Relaxed surfaces of GaVO4 (P3121)

Miller indices refer to the conventional cell with roughly a = 5.2 Å, c = 11.8 Å. A slab's termination, or an adsorbate's site, needn't be the most stable one. Unless it was free, the lattice is the bulk crystal's, which may come from another functional.

A (01-12) slab (9 Ga, 36 O and 9 V atoms), relaxed in r2SCAN with the first 22 atoms held:
54
Lattice="5.2611 0 0 0 14.7638 0 0 0 25.9507" pbc="T T F"
O 1.41 1.875 10.739
O 4.011 9.235 10.865
O 1.381 11.388 11.501
O 4.04 3.984 11.627
Ga 1.432 1.531 12.537
V 4.066 8.916 12.541
O 0.759 5.664 12.587
O 3.449 13.163 12.581
O 0.402 0.062 12.901
O 3.121 7.529 12.856
V 5.022 4.335 12.975
O 0.402 8.609 13.05
Ga 2.397 11.717 12.975
O 3.121 1.141 13.094
O 0.759 3.007 13.364
Ga 1.432 7.14 13.414
O 3.449 10.272 13.37
V 4.066 14.519 13.41
O 4.04 4.687 14.324
O 1.381 12.047 14.45
O 4.011 14.2 15.086
O 1.41 6.796 15.212
O 0.569 7.59 8.317
O 2.606 0.316 8.512
O 0.763 10.408 9.048
O 3.414 2.991 9.054
O 2.965 5.986 9.283
V 1.323 6.498 9.428
O 2.765 12.35 9.371
Ga 3.747 13.887 9.493
O 0.396 5.081 9.559
O 0.142 13.134 9.57
V 2.781 1.54 9.718
Ga 0.16 8.823 9.715
Ga 3.942 4.538 9.865
V 1.225 11.837 9.865
O 3.913 0.627 10.631
O 1.175 7.592 10.747
O 1.175 1.079 15.204
O 3.913 8.043 15.32
Ga 3.942 4.133 16.086
V 1.225 11.598 16.086
V 2.781 7.131 16.233
Ga 0.16 14.611 16.236
O 0.396 3.589 16.392
O 0.142 10.301 16.38
V 1.323 2.173 16.522
Ga 3.747 9.548 16.458
O 2.765 11.085 16.58
O 2.965 2.685 16.667
O 3.414 5.68 16.897
O 0.763 13.027 16.903
O 2.606 8.354 17.439
O 0.569 1.081 17.634

A (01-12) slab with NH3 added as an adsorbate (9 Ga, 3 H, 1 N, 36 O and 9 V atoms), relaxed in r2SCAN with the first 38 atoms held:
58
Lattice="5.2611 0 0 0 14.7638 0 0 0 25.9507" pbc="T T F"
O 0.569 7.59 7.067
O 2.606 0.316 7.262
O 3.414 2.991 7.804
O 0.763 10.408 7.798
O 2.965 5.986 8.033
O 2.765 12.35 8.121
V 1.323 6.498 8.178
Ga 3.747 13.887 8.243
O 0.396 5.081 8.309
O 0.142 13.134 8.32
V 2.781 1.54 8.468
Ga 0.16 8.823 8.465
Ga 3.942 4.538 8.615
V 1.225 11.837 8.615
O 3.913 0.627 9.381
O 1.41 1.875 9.489
O 1.175 7.592 9.497
O 4.011 9.235 9.615
O 1.381 11.388 10.251
O 4.04 3.984 10.377
Ga 1.432 1.531 11.287
O 0.759 5.664 11.337
V 4.066 8.916 11.291
O 3.449 13.163 11.331
O 3.121 7.529 11.606
O 0.402 0.062 11.651
V 5.022 4.335 11.725
Ga 2.397 11.717 11.725
O 3.121 1.141 11.844
O 0.402 8.609 11.8
O 0.759 3.007 12.114
O 3.449 10.272 12.12
Ga 1.432 7.14 12.164
V 4.066 14.519 12.16
O 4.04 4.687 13.074
O 1.381 12.047 13.2
O 4.011 14.2 13.836
O 1.41 6.796 13.962
O 3.894 8.119 14.045
O 1.024 1.179 14.578
V 1.238 11.645 14.85
Ga 4.205 4.284 14.867
V 2.782 7.188 14.972
Ga 5.216 14.609 15.143
Ga 3.754 9.598 15.201
O 0.153 10.353 15.164
O 3.281 2.78 15.34
O 2.782 11.145 15.347
O 0.653 3.931 15.35
V 1.573 2.493 15.607
O 3.499 5.793 15.638
O 0.793 13.065 15.696
O 2.602 8.415 16.179
H 3.775 1.318 16.525
N 4.305 0.472 16.771
O 1.4 1.94 17.122
H 3.684 14.577 17.225
H 5.04 0.784 17.411

A (01-12) slab (9 Ga, 36 O and 9 V atoms), relaxed in HSE06+D4 with the first 38 atoms held:
54
Lattice="5.2611 0 0 0 14.7638 0 0 0 25.9507" pbc="T T F"
O 0.569 7.59 7.067
O 2.606 0.316 7.262
O 3.414 2.991 7.804
O 0.763 10.408 7.798
O 2.965 5.986 8.033
O 2.765 12.35 8.121
V 1.323 6.498 8.178
Ga 3.747 13.887 8.243
O 0.396 5.081 8.309
O 0.142 13.134 8.32
V 2.781 1.54 8.468
Ga 0.16 8.823 8.465
Ga 3.942 4.538 8.615
V 1.225 11.837 8.615
O 3.913 0.627 9.381
O 1.41 1.875 9.489
O 1.175 7.592 9.497
O 4.011 9.235 9.615
O 1.381 11.388 10.251
O 4.04 3.984 10.377
Ga 1.432 1.531 11.287
O 0.759 5.664 11.337
V 4.066 8.916 11.291
O 3.449 13.163 11.331
O 3.121 7.529 11.606
O 0.402 0.062 11.651
V 5.022 4.335 11.725
Ga 2.397 11.717 11.725
O 3.121 1.141 11.844
O 0.402 8.609 11.8
O 0.759 3.007 12.114
O 3.449 10.272 12.12
Ga 1.432 7.14 12.164
V 4.066 14.519 12.16
O 4.04 4.687 13.074
O 1.381 12.047 13.2
O 4.011 14.2 13.836
O 1.41 6.796 13.962
O 1.164 1.085 13.957
O 3.896 8.029 14.072
Ga 3.925 4.129 14.829
V 1.212 11.593 14.817
V 2.77 7.126 14.974
Ga 0.164 14.603 14.978
O 0.368 3.56 15.14
O 0.115 10.323 15.09
Ga 3.737 9.541 15.185
V 1.306 2.169 15.263
O 2.729 11.06 15.306
O 2.93 2.692 15.398
O 3.398 5.684 15.626
O 0.768 13.015 15.628
O 2.595 8.342 16.166
O 0.575 1.077 16.368

A (01-12) slab with H2O added as an adsorbate (9 Ga, 2 H, 37 O and 9 V atoms), relaxed in HSE06+D4 with the first 38 atoms held:
57
Lattice="5.2611 0 0 0 14.7638 0 0 0 25.9507" pbc="T T F"
O 0.569 7.59 7.067
O 2.606 0.316 7.262
O 3.414 2.991 7.804
O 0.763 10.408 7.798
O 2.965 5.986 8.033
O 2.765 12.35 8.121
V 1.323 6.498 8.178
Ga 3.747 13.887 8.243
O 0.396 5.081 8.309
O 0.142 13.134 8.32
V 2.781 1.54 8.468
Ga 0.16 8.823 8.465
Ga 3.942 4.538 8.615
V 1.225 11.837 8.615
O 3.913 0.627 9.381
O 1.41 1.875 9.489
O 1.175 7.592 9.497
O 4.011 9.235 9.615
O 1.381 11.388 10.251
O 4.04 3.984 10.377
Ga 1.432 1.531 11.287
O 0.759 5.664 11.337
V 4.066 8.916 11.291
O 3.449 13.163 11.331
O 3.121 7.529 11.606
O 0.402 0.062 11.651
V 5.022 4.335 11.725
Ga 2.397 11.717 11.725
O 3.121 1.141 11.844
O 0.402 8.609 11.8
O 0.759 3.007 12.114
O 3.449 10.272 12.12
Ga 1.432 7.14 12.164
V 4.066 14.519 12.16
O 4.04 4.687 13.074
O 1.381 12.047 13.2
O 4.011 14.2 13.836
O 1.41 6.796 13.962
O 3.876 8.096 14.046
O 1.114 1.156 14.563
V 1.218 11.629 14.83
Ga 4.212 4.28 14.861
V 2.776 7.172 14.962
O 0.126 10.356 15.107
Ga 0.016 14.587 15.086
O 0.691 3.904 15.199
Ga 3.741 9.585 15.185
O 2.738 11.107 15.317
O 3.313 2.771 15.412
V 1.582 2.497 15.569
O 3.493 5.782 15.617
O 0.77 13.038 15.669
H 3.899 1.456 16.195
O 2.593 8.385 16.155
O 4.372 0.652 16.569
H 5.1 1.074 17.096
O 1.26 2.031 17.068

A (01-12) slab with H2O added as an adsorbate (9 Ga, 2 H, 37 O and 9 V atoms), relaxed in HSE06+D4 with the first 38 atoms held:
57
Lattice="5.2611 0 0 0 14.7638 0 0 0 25.9507" pbc="T T F"
O 0.569 7.59 7.067
O 2.606 0.316 7.262
O 3.414 2.991 7.804
O 0.763 10.408 7.798
O 2.965 5.986 8.033
O 2.765 12.35 8.121
V 1.323 6.498 8.178
Ga 3.747 13.887 8.243
O 0.396 5.081 8.309
O 0.142 13.134 8.32
V 2.781 1.54 8.468
Ga 0.16 8.823 8.465
Ga 3.942 4.538 8.615
V 1.225 11.837 8.615
O 3.913 0.627 9.381
O 1.41 1.875 9.489
O 1.175 7.592 9.497
O 4.011 9.235 9.615
O 1.381 11.388 10.251
O 4.04 3.984 10.377
Ga 1.432 1.531 11.287
O 0.759 5.664 11.337
V 4.066 8.916 11.291
O 3.449 13.163 11.331
O 3.121 7.529 11.606
O 0.402 0.062 11.651
V 5.022 4.335 11.725
Ga 2.397 11.717 11.725
O 3.121 1.141 11.844
O 0.402 8.609 11.8
O 0.759 3.007 12.114
O 3.449 10.272 12.12
Ga 1.432 7.14 12.164
V 4.066 14.519 12.16
O 4.04 4.687 13.074
O 1.381 12.047 13.2
O 4.011 14.2 13.836
O 1.41 6.796 13.962
O 1.124 1.13 13.952
O 3.549 8.278 14.658
V 1.471 11.692 14.842
Ga 3.863 4.208 14.851
O 0.476 10.369 15.05
Ga 0.165 14.628 14.971
O 0.301 3.603 15.17
V 1.251 2.219 15.263
V 2.429 7.107 15.268
O 2.868 2.743 15.39
O 3.004 11.215 15.433
Ga 4.095 9.761 15.475
O 0.88 13.075 15.62
O 3.28 5.682 15.736
O 0.541 1.103 16.366
O 1.622 7.76 16.541
H 0.372 8.472 16.927
O 4.754 8.994 17.144
H 4.149 8.387 17.585

A (01-12) slab with NH3 added as an adsorbate (9 Ga, 3 H, 1 N, 36 O and 9 V atoms), relaxed in HSE06+D4 with the first 38 atoms held:
58
Lattice="5.2611 0 0 0 14.7638 0 0 0 25.9507" pbc="T T F"
O 0.569 7.59 7.067
O 2.606 0.316 7.262
O 3.414 2.991 7.804
O 0.763 10.408 7.798
O 2.965 5.986 8.033
O 2.765 12.35 8.121
V 1.323 6.498 8.178
Ga 3.747 13.887 8.243
O 0.396 5.081 8.309
O 0.142 13.134 8.32
V 2.781 1.54 8.468
Ga 0.16 8.823 8.465
Ga 3.942 4.538 8.615
V 1.225 11.837 8.615
O 3.913 0.627 9.381
O 1.41 1.875 9.489
O 1.175 7.592 9.497
O 4.011 9.235 9.615
O 1.381 11.388 10.251
O 4.04 3.984 10.377
Ga 1.432 1.531 11.287
O 0.759 5.664 11.337
V 4.066 8.916 11.291
O 3.449 13.163 11.331
O 3.121 7.529 11.606
O 0.402 0.062 11.651
V 5.022 4.335 11.725
Ga 2.397 11.717 11.725
O 3.121 1.141 11.844
O 0.402 8.609 11.8
O 0.759 3.007 12.114
O 3.449 10.272 12.12
Ga 1.432 7.14 12.164
V 4.066 14.519 12.16
O 4.04 4.687 13.074
O 1.381 12.047 13.2
O 4.011 14.2 13.836
O 1.41 6.796 13.962
O 3.875 8.103 14.043
O 1.002 1.175 14.573
V 1.212 11.643 14.83
Ga 4.207 4.27 14.859
V 2.776 7.174 14.961
O 0.113 10.378 15.118
Ga 5.197 14.613 15.147
O 3.248 2.77 15.241
Ga 3.731 9.594 15.172
O 2.731 11.119 15.333
O 0.632 3.88 15.391
V 1.587 2.468 15.581
O 3.492 5.788 15.611
O 0.776 13.054 15.667
O 2.594 8.392 16.155
H 3.524 0.96 16.783
N 4.364 0.383 16.86
O 1.491 1.882 17.085
H 5.095 0.954 17.309
H 4.153 14.352 17.451
